Relaxed surfaces of Ca3LaHfTaO9 (P21/c)

Miller indices refer to the conventional cell with roughly a = 10.0 Å, b = 5.6 Å, c = 17.5 Å, beta = 125.8°. A slab's termination, or an adsorbate's site, needn't be the most stable one. Unless it was free, the lattice is the bulk crystal's, which may come from another functional.

A (101) slab (24 Ca, 8 Hf, 8 La, 72 O and 8 Ta atoms), relaxed in r2SCAN with the first 42 atoms held:
120
Lattice="5.6141 0 0 0 24.6891 0 0 0 26.6963" pbc="T T F"
O 2.169 21.109 11.214
O 4.547 14.28 11.594
Ca 2.88 18.826 11.683
O 5.024 6.334 11.75
Ca 0 0 11.901
O 1.838 1.407 11.888
Ca 0 12.345 11.901
O 3.776 23.282 11.914
Ca 2.734 5.863 12.119
O 0.591 18.355 12.051
O 1.067 10.409 12.208
O 3.445 3.58 12.588
La 5.558 16.017 12.706
O 2.211 15.381 12.847
Ca 0.095 3.132 12.854
Hf 2.834 9.697 12.889
O 4.435 20.681 12.896
Ta 2.745 21.894 12.862
O 3.829 11.407 12.957
O 1.226 23.08 13.04
O 1.686 7.799 13.087
O 4.493 8.605 13.609
O 1.022 4.998 13.739
O 4.033 18.014 13.656
O 5.019 1.024 13.85
Hf 0.027 6.708 13.807
Ca 2.902 13.273 13.842
Ta 5.552 19.2 13.835
O 1.628 20.413 13.8
La 2.751 0.388 13.99
O 0.638 12.825 14.109
O 3.874 5.995 14.488
Ca 5.541 10.541 14.578
O 3.398 22.739 14.645
Ca 2.807 4.06 14.796
O 4.645 14.998 14.809
Ca 2.807 16.405 14.796
O 0.969 17.811 14.782
O 2.217 10.07 14.946
Ca 0.073 22.268 15.013
O 1.74 2.125 15.103
O 4.976 19.985 15.482
O 0.366 12.505 7.486
O 4.849 0.403 7.865
O 3.78 10.151 7.854
O 2.06 22.748 7.933
O 5.013 17.429 8.097
Hf 0.255 23.446 8.199
O 0.488 4.545 8.278
Ta 5.335 11.037 8.327
La 2.885 16.915 8.288
Ca 2.667 4.677 8.55
Ca 2.814 8.329 8.86
O 3.4 14.825 8.915
Ca 0.051 2.252 8.968
O 4.24 6.573 8.967
Ca 2.899 20.766 9.004
O 2.348 2.277 9.112
O 1.018 9.844 9.065
O 4.585 22.322 9.087
Ca 5.562 14.208 9.234
O 1.825 18.759 9.293
La 3.126 24.343 9.584
Ta 5.542 5.492 9.826
O 1.407 6.781 9.888
O 4.756 11.901 9.851
Hf 0.017 18.018 9.905
O 0.85 24.188 9.892
O 4.152 4.116 10.107
Ca 2.605 11.355 10.075
O 4.546 19.664 10.097
O 1.118 16.099 10.179
O 1.721 13.269 10.732
O 3.93 16.914 10.729
O 4.396 1.531 10.79
O 1.346 4.147 10.857
O 3.384 9.229 10.926
Hf 2.775 14.998 10.869
Ta 2.858 2.727 10.979
Ca 5.501 21.459 11.05
La 0.073 8.616 11.116
La 2.88 7.789 15.58
Ca 2.694 19.634 15.646
Ta 0.051 13.678 15.717
Hf 5.582 1.407 15.827
O 0.577 7.175 15.77
O 4.153 12.258 15.839
O 1.589 14.874 15.906
O 4.529 3.136 15.964
O 1.122 24.179 15.967
O 3.925 0.306 16.518
Ca 5.412 5.05 16.622
O 1.345 12.289 16.59
O 1.739 21.43 16.599
O 1.949 4.503 16.845
O 4.214 9.623 16.809
O 3.657 16.906 16.804
Hf 2.824 23.075 16.792
Ta 2.735 10.913 16.87
La 0.319 16.75 17.112
O 4.632 22.335 17.403
Ca 2.755 2.196 17.462
O 3.825 6.561 17.631
O 5.155 14.128 17.584
O 1.777 18.772 17.61
O 1.433 9.832 17.729
Ca 2.858 14.153 17.728
Ca 0.091 20.328 17.693
O 0.593 1.58 17.781
Ca 0.007 8.075 17.836
Ca 5.474 11.728 18.147
Ta 2.528 5.368 18.369
O 3.295 11.86 18.418
La 0.078 24.178 18.408
Hf 3.062 17.648 18.497
O 2.206 23.664 18.599
O 0.973 6.254 18.842
O 2.042 16.002 18.831
O 4.868 18.346 18.763
O 3.173 3.9 19.21

A (100) slab (24 Ca, 8 Hf, 8 La, 72 O and 8 Ta atoms), relaxed in r2SCAN with the first 52 atoms held:
120
Lattice="5.6141 0 0 0 17.5512 0 0 0 30.6432" pbc="T T F"
O 1.74 0.95 12.088
O 1.686 6.972 12.057
O 1.067 9.725 12.088
O 1.121 15.747 12.057
Ca 2.807 2.878 12.437
Hf 0.027 5.704 12.377
Ca 0 11.654 12.437
Hf 2.78 14.479 12.377
Hf 5.588 0.052 12.496
Hf 2.834 8.828 12.496
O 3.874 4.806 12.785
O 4.493 7.56 12.816
O 4.547 13.582 12.785
O 3.928 16.336 12.816
O 4.592 1.644 13.124
O 3.829 10.42 13.124
O 0.596 5.432 14.331
O 2.211 14.208 14.331
Ca 2.88 0.293 14.369
La 2.863 6.079 14.408
Ca 5.541 9.068 14.369
La 5.558 14.855 14.408
Ca 5.519 3.114 14.575
O 2.217 8.502 14.561
Ca 2.902 11.89 14.575
O 0.591 17.278 14.561
O 2.169 2.603 14.679
O 0.638 11.379 14.679
O 4.389 7.651 15.964
O 4.033 16.427 15.964
O 4.435 1.644 16.126
O 3.776 4.424 16.057
O 3.987 10.419 16.126
O 4.645 13.199 16.057
Ta 2.745 2.8 16.494
Ca 0 5.756 16.509
Ta 2.869 8.712 16.524
Ta 0.062 11.576 16.494
Ca 2.807 14.532 16.509
Ta 5.552 17.488 16.524
O 1.628 1.093 16.891
O 1.18 9.868 16.891
O 1.838 7.088 16.96
O 0.969 15.864 16.96
O 1.226 3.861 17.053
O 1.581 12.637 17.053
O 4.976 0.134 18.338
O 3.445 8.909 18.338
Ca 0.095 8.398 18.442
Ca 2.712 17.173 18.442
O 3.398 3.01 18.456
O 5.024 11.786 18.456
O 4.73 7.284 7.809
O 3.691 16.059 7.809
O 4.278 1.808 7.958
O 4.143 10.584 7.958
O 4.053 4.578 8.142
O 4.368 13.354 8.142
Ca 2.907 8.642 8.195
Ca 5.514 17.418 8.195
Ta 2.938 2.937 8.517
Ta 5.483 11.713 8.517
O 1.274 4.244 8.564
Ta 5.529 5.796 8.555
O 1.533 13.019 8.564
Ta 2.892 14.572 8.555
O 1.658 1.47 8.819
O 1.149 10.246 8.819
O 1.488 6.947 9
O 1.319 15.722 9
Ca 0.104 2.577 10.15
Ca 2.703 11.353 10.15
O 3.434 3.083 10.28
O 4.935 6.066 10.336
O 4.987 11.859 10.28
O 3.486 14.841 10.336
La 0.115 8.562 10.36
La 2.692 17.338 10.36
O 5.04 0.255 10.49
Ca 2.655 5.526 10.461
O 3.382 9.031 10.49
Ca 0.152 14.302 10.461
O 1.005 4.142 11.637
O 1.802 12.918 11.637
Ca 0.081 2.462 18.635
La 2.741 5.457 18.623
Ca 2.726 11.237 18.635
La 0.066 14.233 18.623
O 5.011 6.072 18.686
O 3.41 14.847 18.686
O 1.952 0.997 20.094
O 0.855 9.772 20.094
O 1.139 3.887 20.17
O 1.668 12.662 20.17
O 1.702 6.733 20.254
O 1.105 15.508 20.254
Hf 2.885 2.741 20.523
Hf 5.536 11.517 20.523
Ca 2.855 8.669 20.593
Ca 5.567 17.445 20.593
Hf 5.557 5.756 20.686
Hf 2.865 14.532 20.686
O 4.713 1.93 20.822
O 3.708 10.706 20.822
O 3.842 4.612 20.924
O 4.579 13.388 20.924
O 4.583 7.348 21.342
O 3.839 16.124 21.342
Ca 2.622 0.157 22.371
Ca 2.686 6.288 22.377
Ca 0.185 8.932 22.371
Ca 0.121 15.064 22.377
O 2.413 2.461 22.509
La 0.208 2.993 22.507
O 0.394 11.237 22.509
La 2.6 11.769 22.507
O 0.622 5.205 22.586
O 2.185 13.981 22.586
O 2.23 8.477 22.767
O 0.578 17.253 22.767

A (10-3) slab (24 Ca, 8 Hf, 8 La, 72 O and 8 Ta atoms), relaxed in r2SCAN:
120
Lattice="5.6141 0 0 0 24.4335 0 0 0 27.0901" pbc="T T F"
O 4.506 20.299 8.149
O 4.938 0.154 8.223
O 4.623 4.052 8.293
O 4.954 12.287 8.264
O 4.507 8.318 8.354
O 4.604 16.744 8.45
O 2.22 2.316 8.781
O 2.244 10.036 8.803
La 5.448 22.391 8.772
Ca 2.864 12.322 8.919
O 2.241 18.257 8.896
Ca 5.449 6.186 8.991
Ca 5.494 14.309 8.959
Ca 2.873 0.156 9.128
Ca 5.608 10.371 9.068
O 3.028 14.667 9.121
La 5.573 2.125 9.225
Hf 2.915 4.124 9.306
Ta 2.898 8.352 9.325
Hf 2.94 20.244 9.349
O 3.184 6.222 9.36
Ta 3.052 16.541 9.389
Ca 0.056 18.586 9.379
O 3.269 22.326 9.516
O 1.04 20.703 9.944
O 1.19 7.701 10.086
O 1.102 4.568 10.312
O 1.096 13.05 10.423
O 1.065 16.073 10.395
O 1.042 24.045 10.514
O 3.851 19.691 10.928
O 3.85 3.701 10.978
O 3.622 8.682 11.005
O 3.774 12.135 11.037
O 4.004 0.623 11.054
O 3.851 16.719 11.082
O 0.543 10.489 11.614
Ca 2.678 14.23 11.684
O 0.602 2.067 11.815
Ca 2.743 22.74 11.841
La 2.689 6.223 11.879
Hf 5.593 12.418 11.892
Ta 5.6 0.114 12.031
Ca 0.027 8.346 11.983
O 0.663 18.262 11.959
Ca 0.072 20.505 12.03
Hf 0.011 4.087 12.147
Ta 0.149 16.415 12.084
O 5.02 6.085 12.258
O 5.003 14.484 12.266
O 5.006 22.724 12.283
La 2.792 10.531 12.42
Ca 2.89 2.151 12.526
Ca 2.943 18.38 12.553
O 1.672 4.591 13.156
O 1.583 15.856 13.182
O 1.594 12.721 13.269
O 1.805 21.211 13.317
O 1.596 24.245 13.29
O 1.79 7.851 13.384
O 4.597 16.888 13.706
O 4.403 0.493 13.8
O 4.612 3.527 13.773
O 4.401 12.018 13.821
O 4.39 8.883 13.909
O 4.479 20.147 13.934
Ca 0.136 6.359 14.537
Ca 0.083 22.588 14.564
La 5.599 14.208 14.67
O 2.199 2.014 14.808
O 2.196 10.254 14.825
O 2.213 18.653 14.832
Hf 2.818 20.652 14.943
Ta 2.956 8.323 15.006
Ta 2.793 0.191 15.059
Ca 2.88 4.233 15.06
O 3.47 6.477 15.131
Ca 2.834 16.392 15.107
Ca 5.55 1.998 15.249
Hf 2.786 12.321 15.198
La 5.496 18.516 15.211
O 3.409 22.671 15.275
Ca 5.485 10.508 15.407
O 3.35 14.249 15.477
O 1.043 8.019 16.008
O 1.197 24.116 16.036
O 0.967 12.603 16.053
O 0.815 16.057 16.085
O 1.042 21.037 16.113
O 1.044 5.047 16.162
O 3.849 0.694 16.576
O 3.873 8.665 16.695
O 3.903 11.688 16.667
O 3.909 20.171 16.778
O 3.997 17.037 17.004
O 3.847 4.036 17.146
O 0.462 2.412 17.574
Hf 0.133 4.495 17.741
Ca 2.863 6.153 17.711
Ta 0.245 8.197 17.701
O 0.377 18.516 17.73
Ta 0.091 16.387 17.765
Hf 0.108 20.614 17.784
La 2.766 22.614 17.865
Ca 0.066 0.149 17.963
O 0.221 10.071 17.969
Ca 2.801 14.368 18.022
Ca 2.687 10.43 18.131
Ca 2.641 18.553 18.099
O 5.048 6.482 18.194
Ca 0.057 12.417 18.171
La 2.641 2.348 18.318
O 5.051 14.703 18.287
O 5.027 22.422 18.309
O 1.797 7.995 18.64
O 1.7 16.42 18.736
O 2.147 12.451 18.826
O 1.816 20.686 18.797
O 2.131 0.152 18.867
O 1.699 4.44 18.941

A (001) slab (24 Ca, 8 Hf, 8 La, 72 O and 8 Ta atoms), relaxed in r2SCAN with the first 44 atoms held:
120
Lattice="9.9727 0 0 0 11.2283 0 0 0 29.9727" pbc="T T F"
Ta 6.626 0.062 12.581
Hf 1.503 2.834 12.644
Ta 6.626 5.676 12.581
Hf 1.503 8.448 12.644
O 5.557 1.581 13.124
O 5.557 7.196 13.124
La 3.379 0.056 13.51
O 8.221 0.638 13.467
La 3.379 5.67 13.51
O 8.221 6.252 13.467
O 1.319 1.067 13.613
O 0.072 3.829 13.582
O 1.319 6.681 13.613
O 0.072 9.443 13.582
Ca 8.011 2.902 13.945
Ca 8.011 8.516 13.945
O 2.943 3.403 13.994
O 2.943 9.017 13.994
O 6.045 4.645 14.159
O 6.045 10.259 14.159
Ca 9.894 0 14.986
Ca 4.908 2.807 14.986
Ca 9.894 5.614 14.986
Ca 4.908 8.421 14.986
O 3.77 0.969 15.814
O 3.77 6.583 15.814
O 6.873 2.211 15.979
Ca 1.804 2.712 16.028
O 6.873 7.826 15.979
Ca 1.804 8.326 16.028
O 9.743 1.785 16.391
O 8.497 4.547 16.36
O 9.743 7.399 16.391
O 8.497 10.161 16.36
O 1.594 4.976 16.505
La 6.437 5.558 16.463
O 1.594 10.591 16.505
La 6.437 11.172 16.463
O 4.259 4.033 16.848
O 4.259 9.647 16.848
Hf 8.312 2.78 17.329
Hf 8.312 8.395 17.329
Ta 3.189 5.552 17.392
Ta 3.189 11.166 17.392
Ca 4.932 8.501 8.027
Ca 0.07 0.163 8.128
O 8.663 1.682 8.673
O 8.758 7.446 8.712
O 1.862 0.952 8.802
O 2.036 6.006 8.855
O 3.211 9.463 8.86
O 5.048 6.64 9.043
Ca 7.221 5.639 9.082
Ca 6.822 0.196 9.18
O 4.804 0.844 9.206
La 1.554 3.266 9.346
O 3.697 3.801 9.325
O 6.582 9.155 9.283
O 6.697 3.492 9.382
La 1.398 8.043 9.361
O 9.301 10.029 9.627
O 9.278 4.416 9.655
Hf 3.229 0.053 10.004
Hf 3.634 5.624 10.035
Ta 8.263 2.873 10.176
Ta 8.221 8.482 10.171
Ca 5.02 2.662 10.82
O 7.281 1.255 11.044
O 7.229 6.899 10.984
O 0.046 2.257 11.155
O 9.912 7.836 11.216
Ca 5.129 8.4 11.228
O 2.95 7.305 11.276
O 2.91 1.626 11.369
O 1.994 4.502 11.441
O 1.952 10.069 11.389
O 4.95 5.056 11.598
O 4.896 10.628 11.591
O 7.656 4.084 11.847
Ca 9.791 5.489 11.799
O 7.56 9.636 11.814
Ca 9.84 11.187 11.786
Ca 0.053 0.073 18.192
O 2.228 1.595 18.161
Ca 9.947 5.698 18.154
O 2.141 7.102 18.176
O 4.909 0.647 18.305
O 6.863 3.953 18.539
O 7.791 6.664 18.456
O 7.858 1.15 18.551
O 4.8 6.121 18.572
O 6.868 9.591 18.749
Ca 4.777 2.925 18.822
O 9.742 9.02 18.754
O 9.832 3.356 18.889
O 2.612 4.277 18.914
O 2.422 10.018 18.961
Ca 4.866 8.393 19.344
Ta 1.612 2.755 19.801
Ta 1.499 8.382 19.798
Hf 6.148 0.022 19.904
Hf 6.585 5.528 19.966
O 0.406 6.809 20.297
O 0.605 1.214 20.355
La 8.365 2.232 20.614
Ca 3.069 5.651 20.6
O 6.076 1.906 20.69
O 3.191 2.053 20.709
O 3.072 7.834 20.663
La 8.311 8.854 20.68
O 6.563 7.335 20.827
O 4.739 10.323 20.8
O 4.991 4.642 20.915
Ca 2.587 11.048 20.949
O 7.784 11.006 21.098
O 7.923 4.567 21.192
O 0.853 9.405 21.229
O 1.346 3.979 21.316
Ca 9.773 5.405 21.77
Ca 4.734 2.85 21.986

A (10-2) slab (24 Ca, 8 Hf, 8 La, 72 O and 8 Ta atoms), relaxed in r2SCAN:
120
Lattice="5.6141 0 0 0 17.3714 0 0 0 32.0965" pbc="T T F"
Ca 0.053 5.649 7.862
O 2.2 11.601 7.942
O 3.988 1.85 8.216
O 0.642 3.573 8.261
O 4.788 10.406 8.354
O 1.203 16.038 8.659
O 1.381 7.035 8.769
Ca 0.318 12.351 8.759
Ca 2.742 3.615 9.044
Ta 3.14 10.707 9.219
Ta 5.476 2.106 9.317
Ca 2.932 17.219 9.332
O 4.173 5.803 9.391
O 3.988 15.125 9.65
Ca 0.119 8.789 9.7
O 3.371 8.823 10.001
O 5.086 0.351 10.177
O 1.662 1.903 10.178
Hf 0.22 15.678 10.211
Hf 2.649 6.834 10.309
O 1.427 10.598 10.404
O 3.925 11.907 10.449
O 0.776 13.697 10.625
O 4.594 3.065 10.661
O 2.039 4.934 10.887
La 3.027 14.055 11.342
La 5.428 5.178 11.544
O 1.074 7.585 11.501
O 1.733 16.345 11.563
Ca 0.114 11.868 11.904
Ca 2.69 2.996 12.037
O 3.912 7.065 12.169
La 2.705 9.641 12.36
O 4.509 15.865 12.439
La 0.009 0.842 12.456
O 5.033 9.805 12.824
O 3.362 1.128 13.098
Hf 5.535 7.892 13.35
O 0.869 3.062 13.369
O 1.826 11.72 13.38
O 3.96 4.236 13.515
O 4.428 12.904 13.509
Hf 2.822 16.545 13.463
O 0.51 5.825 13.817
O 2.214 14.497 13.819
O 1.683 8.515 14.07
O 1.061 17.245 14.22
Ca 2.8 6.203 14.254
Ca 5.548 14.89 14.354
Ta 5.47 4.046 14.727
Ta 2.881 12.767 14.665
O 4.471 7.849 15.007
Ca 0.073 10.933 15.033
Ca 2.627 2.078 15.175
O 3.776 16.525 15.214
O 3.447 11.109 15.481
O 4.891 2.435 15.57
O 1.547 4.104 15.927
O 1.209 12.834 15.934
Ca 2.743 8.946 15.991
Ca 5.55 0.206 16.105
O 4.354 5.049 16.17
O 4.016 13.69 16.162
O 2.084 6.718 16.526
O 0.64 15.415 16.616
Ca 5.434 7.075 16.921
O 0.969 9.999 16.882
O 1.664 1.304 17.089
Ca 2.88 15.591 17.064
Ta 2.663 5.107 17.369
Ta 0.074 13.757 17.432
Ca 2.741 11.634 17.742
Ca 5.607 2.95 17.842
O 3.868 9.279 17.877
O 4.49 0.638 18.027
O 3.317 3.328 18.279
O 5.021 12.027 18.277
O 1.153 4.917 18.582
Hf 0.015 9.98 18.633
O 1.621 13.62 18.587
Hf 2.728 1.261 18.747
O 3.676 6.091 18.728
O 4.633 14.804 18.716
O 0.555 8.025 18.999
O 2.226 16.719 19.273
La 2.816 8.31 19.641
O 1.702 10.659 19.657
La 5.512 16.883 19.736
O 1.105 2.088 19.928
Ca 5.497 6.157 20.06
Ca 2.921 14.656 20.192
O 4.54 10.179 20.534
O 3.881 1.567 20.595
La 2.621 3.974 20.553
La 0.219 12.469 20.755
O 4.846 4.219 21.21
O 1.787 6.088 21.435
O 3.583 12.827 21.472
O 1.118 14.617 21.647
O 4.235 15.926 21.693
Hf 5.456 2.318 21.788
O 4.469 7.25 21.919
O 2.278 8.802 21.919
Hf 3.027 10.847 21.886
O 0.564 0.329 22.096
Ca 2.927 0.364 22.397
O 1.181 11.399 22.447
O 1.366 3.349 22.706
Ta 2.669 7.047 22.78
Ca 0.125 9.305 22.765
Ta 0.333 15.817 22.878
Ca 5.549 5.538 23.053
O 4.188 2.117 23.327
Ca 3.125 14.173 23.337
O 4.01 10.486 23.437
O 1.981 16.118 23.742
O 3.449 5.579 23.835
O 1.181 7.302 23.881
Ca 2.86 3.504 24.234
O 5.007 14.923 24.154

A (20-1) slab (36 Ca, 12 Hf, 12 La, 108 O and 12 Ta atoms), relaxed in r2SCAN:
180
Lattice="5.6141 0 0 0 30.4555 0 0 0 29.7825" pbc="T T F"
O 0.019 17.597 7.769
O 4.429 20.561 7.827
O 3.238 2.279 7.881
O 3.369 10.783 8.022
O 0.858 4.69 8.228
Ca 5.505 10.133 8.187
O 1.477 8.467 8.467
Ta 5.539 19.264 8.489
Hf 2.604 3.994 8.555
La 3.025 13.063 8.738
Ca 0.086 6.723 8.834
O 5.426 13.252 8.825
O 2.418 28.198 8.812
Ca 2.939 21.968 8.857
O 1.548 20.046 9.048
O 3.297 15.327 9.108
Ca 5.486 15.654 9.062
O 4.202 23.864 9.137
O 0.648 0.153 9.225
La 2.782 0.561 9.233
Ca 0.197 28.447 9.191
O 3.841 5.338 9.276
Hf 2.701 9.585 9.535
O 4.451 8.487 9.674
O 1.073 10.792 9.937
O 1.187 23.243 9.901
Ta 5.55 24.743 10.021
O 4.624 26.565 9.962
Ca 5.479 3.847 10.218
O 4.839 19.033 10.232
O 2.088 3.176 10.292
Ca 2.662 18.286 10.324
O 1.655 25.905 10.436
Ta 2.886 27.535 10.493
O 4.076 11.203 10.709
Hf 0.105 12.556 10.721
O 1.961 13.295 10.741
O 3.934 29.231 10.715
O 0.97 16.81 10.828
O 0.671 5.953 11.06
Ca 3 6.523 11.085
La 0.143 21.312 11.08
O 4.365 2.019 11.219
O 3.435 21.653 11.153
Ca 2.774 15.258 11.32
O 1.328 28.479 11.34
Ca 0.024 0.118 11.376
O 2.223 8.712 11.45
Ca 2.727 23.972 11.586
La 5.539 9.363 11.651
O 4.703 13.979 11.674
O 5.016 24.433 11.745
O 3.784 17.13 12.112
Hf 0 17.994 12.113
O 1.629 19.355 12.084
O 1.869 1.187 12.247
Ta 2.904 2.82 12.151
O 4.04 4.625 12.188
Ca 2.957 12.224 12.533
O 3.474 27.227 12.522
O 0.636 11.626 12.647
Ca 0.17 26.761 12.557
O 1.234 3.901 12.872
Ta 0.105 5.64 12.87
O 4.66 7.298 12.907
O 1.213 22.04 12.887
Hf 2.905 20.921 13.043
O 4.542 19.637 13.051
La 2.809 29.51 13.229
O 1.831 25.074 13.356
O 2.219 14.42 13.456
Ca 2.805 8.495 13.64
Ca 5.567 14.798 13.581
O 5.026 30.23 13.569
O 1.596 6.526 13.728
O 4.064 10.389 13.727
O 0.578 17.152 13.837
O 3.564 2.613 13.932
Ca 0.114 23.715 13.865
Ca 0.205 2.033 13.985
O 3.951 22.285 14.017
La 2.872 17.727 14.185
Hf 2.845 26.403 14.427
O 1.185 27.741 14.446
O 1.029 9.608 14.545
Ta 5.579 11.287 14.515
O 4.429 13.006 14.575
O 4.576 25.408 14.657
Ca 2.77 4.734 14.796
O 5.061 5.318 14.863
O 2.253 20.05 14.92
Ca 5.577 20.634 14.987
O 1.769 30.415 15.126
O 1.621 12.362 15.207
O 3.836 15.76 15.238
Ta 2.772 14.081 15.268
O 3.992 28.082 15.337
Hf 0.038 29.421 15.356
La 0.065 7.642 15.597
O 1.144 3.083 15.766
Ca 3.012 23.336 15.797
Ca 2.921 1.653 15.917
O 3.385 8.216 15.945
O 0.757 22.756 15.851
O 1.256 14.979 16.056
Ca 5.612 16.874 16.143
O 4.403 18.842 16.055
Ca 2.76 10.57 16.201
O 2.219 25.594 16.213
O 5.026 10.948 16.326
O 4.639 0.294 16.427
La 0.002 26.314 16.553
Hf 0.097 4.447 16.739
O 1.734 5.731 16.732
O 4.02 3.328 16.895
O 1.853 18.07 16.876
Ta 2.912 19.728 16.913
O 4.041 21.467 16.911
O 3.443 13.743 17.136
Ca 0.15 13.144 17.249
Ca 2.977 29.063 17.225
O 0.667 28.597 17.26
O 4.676 24.181 17.535
O 1.233 20.743 17.595
Ta 0.097 22.548 17.631
O 4.436 6.013 17.698
Hf 2.807 7.375 17.669
O 0.977 8.239 17.671
O 2.209 0.936 18.037
O 1.896 11.389 18.108
La 2.732 16.005 18.132
Ca 5.534 1.396 18.196
O 5.03 16.656 18.333
Ca 2.831 25.25 18.406
O 4.135 27.345 18.442
Ca 5.581 10.11 18.463
O 0.628 3.716 18.629
O 1.558 23.349 18.564
La 2.95 4.056 18.702
Ca 0.193 18.845 18.698
O 3.478 19.415 18.722
O 3.778 8.559 18.955
O 4.768 12.074 19.041
Hf 2.912 12.813 19.062
O 1.269 14.165 19.074
O 1.127 26.593 19.067
Ta 0.079 28.289 19.289
O 4.462 29.919 19.347
Ca 5.469 7.082 19.458
O 4.895 22.192 19.491
O 2.032 6.335 19.55
Ca 2.672 21.522 19.564
Ta 2.742 0.625 19.762
O 3.88 14.576 19.846
O 1.817 29.258 19.821
O 3.994 2.125 19.882
O 1.644 16.881 20.109
Hf 5.508 15.783 20.248
O 1.034 20.03 20.506
La 5.589 24.807 20.55
O 1.395 1.504 20.645
O 3.455 25.215 20.558
Ca 3.004 27.377 20.591
O 4.356 5.322 20.734
Ca 2.679 9.714 20.721
O 0.49 10.041 20.674
Ca 0.132 3.401 20.925
Ca 2.893 18.645 20.948
O 2.619 12.116 20.958
La 0.218 12.305 21.045
O 5.225 27.625 20.97
Hf 5.411 21.375 21.228
Ta 2.732 6.104 21.294
O 4.284 16.902 21.316
Ca 2.698 15.235 21.595
O 3.665 20.678 21.554
O 0.562 14.585 21.761
O 0.431 23.089 21.901
O 1.622 4.807 21.955
O 2.826 7.771 22.014

A (010) slab (24 Ca, 8 Hf, 8 La, 72 O and 8 Ta atoms), relaxed in r2SCAN:
120
Lattice="9.9727 0 0 -0.1574 14.3327 0 0 0 26.5125" pbc="T T F"
O 1.342 5.47 8.052
O 1.187 12.489 8.134
O 4.541 0.8 8.232
O 7.765 5.907 8.232
O 7.57 10.224 8.164
O 7.541 3.031 8.341
O 4.189 8.117 8.326
O 1.651 1.702 8.499
O 4.561 10.908 8.468
La 6.656 8.081 8.629
Ca 3.297 12.969 8.71
O 4.864 3.881 8.805
Ca 0.097 14.213 8.791
Ca 0.29 3.581 8.875
La 3.294 5.826 8.935
Ca -0.019 6.966 8.93
Ca 0.035 10.807 8.861
Ca 6.661 0.84 9.021
Hf 3.475 2.222 9
Ta 6.749 4.527 9.088
Hf 6.526 11.684 9.1
O 1.57 8.913 9.16
Ta 3.376 9.578 9.242
O 7.933 13.152 9.195
O 5.782 6.224 9.935
O 5.265 13.029 10.027
O 2.213 3.758 10.21
O 8.366 8.211 10.177
O 9.317 1.826 10.335
O 2.552 11.227 10.371
O 0.025 5.703 10.734
O 3.659 1.566 10.83
O 7.421 4.158 10.831
O 6.855 10.856 10.836
O 4.087 9.12 10.879
O 0.799 13.589 10.946
O 6.612 1.583 11.168
O 2.8 6.383 11.167
O 9.752 10.962 11.185
Ca 8.052 6.249 11.732
Ca 4.965 0.041 11.83
La 1.518 1.531 11.76
Ta 8.244 2.402 11.804
Hf 1.508 4.906 11.782
Ca 4.878 7.159 11.829
Hf 8.236 9.484 11.801
La 8.26 12.887 11.828
Ca 1.791 8.378 11.919
Ca 4.713 11.231 11.877
Ta 1.527 12.03 11.868
Ca 5.051 3.247 12.119
O -0.022 3.412 12.407
O 6.808 8.195 12.505
O 3.088 12.936 12.499
O 9.696 8.593 12.831
O 8.701 0.865 12.869
O 6.21 13.017 12.941
O 2.905 3.602 13.044
O 5.391 5.326 13.14
O 2.139 10.388 13.071
O 7.204 3.221 13.441
O 0.325 12.492 13.372
O 7.813 10.769 13.469
O 1.302 5.851 13.571
O 3.636 8.031 13.643
O 4.788 1.426 13.681
O 1.901 1.028 14.007
O 8.153 5.77 14.014
O 4.885 10.579 14.106
Ca -0.014 10.413 14.394
Ca 6.856 1.212 14.594
Ca 9.778 4.064 14.635
Ta 6.592 4.864 14.644
Hf 3.329 2.318 14.711
La 3.353 5.721 14.684
Ca 9.873 7.207 14.682
Ta 3.179 9.568 14.709
Hf 6.415 12.072 14.731
Ca 9.786 14.326 14.684
La 6.425 8.697 14.753
Ca 2.987 13.415 14.78
O 4.845 3.796 15.328
O 1.547 8.749 15.344
O 7.708 13.549 15.346
O 9.152 1.954 15.633
O 5.864 6.422 15.566
O 1.948 3.69 15.676
O 8.566 8.732 15.682
O 2.356 11.325 15.681
O 4.933 12.869 15.778
O 7.617 4.061 16.141
O 4.251 8.992 16.178
O 3.458 1.044 16.335
O 7.121 10.925 16.302
O 0.357 5.863 16.486
O 0.717 13.391 16.578
Ta 8.441 2.411 17.271
O 3.025 5.985 17.317
O 6.636 1.746 17.352
Hf 1.619 4.518 17.412
Ta 1.684 11.694 17.425
Ca 1.596 8.006 17.492
Hf 8.383 9.388 17.513
Ca 5.197 10.747 17.637
La 8.202 12.992 17.578
Ca 4.888 14.132 17.582
Ca 5.1 3.641 17.651
Ca 5.162 7.047 17.722
O 9.772 11.047 17.707
Ca 8.362 5.803 17.803
La 1.748 0.914 17.883
O 9.626 3.742 18.045
O 6.558 8.869 18.013
O 9.254 0.951 18.187
O 2.476 10.197 18.171
O 2.662 3.058 18.348
O 9.449 7.966 18.28
O 2.7 13.074 18.28
O 6.252 5.322 18.378
O 6.25 12.636 18.46
